Relaxed crystal structures

Ba4Si3Br2 (P21/c), relaxed in r2SCAN+rVV10:
{"group": "P2_1/c", "cell": {"a": 15.03, "b": 8.83, "c": 8.817, "beta": 101.93}, "sites": [["Ba", "4e", 0.044, 0.2114, 0.0215], ["Ba", "4e", 0.1478, 0.558, 0.8734], ["Ba", "4e", 0.332, 0.6634, 0.2654], ["Ba", "4e", 0.3504, 0.1768, 0.1195], ["Si", "4e", 0.0884, 0.5631, 0.2409], ["Si", "4e", 0.1868, 0.5678, 0.4933], ["Si", "4e", 0.1999, 0.1321, 0.8042], ["Br", "4e", 0.3676, 0.9939, 0.4488], ["Br", "4e", 0.4925, 0.6394, 0.6335]]}

Ba4Si3Br2 (P21/m), relaxed in r2SCAN+rVV10:
{"group": "P2_1/m", "cell": {"a": 10.822, "b": 4.168, "c": 13.621, "beta": 97.86}, "sites": [["Ba", "2e", 0.5665, 0.25, 0.3228], ["Ba", "2e", 0.738, 0.25, 0.0601], ["Ba", "2e", 0.9258, 0.25, 0.7873], ["Ba", "2e", 0.1541, 0.25, 0.49], ["Si", "2e", 0.0541, 0.25, 0.0272], ["Si", "2e", 0.2231, 0.25, 0.7299], ["Si", "2e", 0.8861, 0.25, 0.328], ["Br", "2e", 0.6437, 0.25, 0.5923], ["Br", "2e", 0.431, 0.25, 0.1059]]}
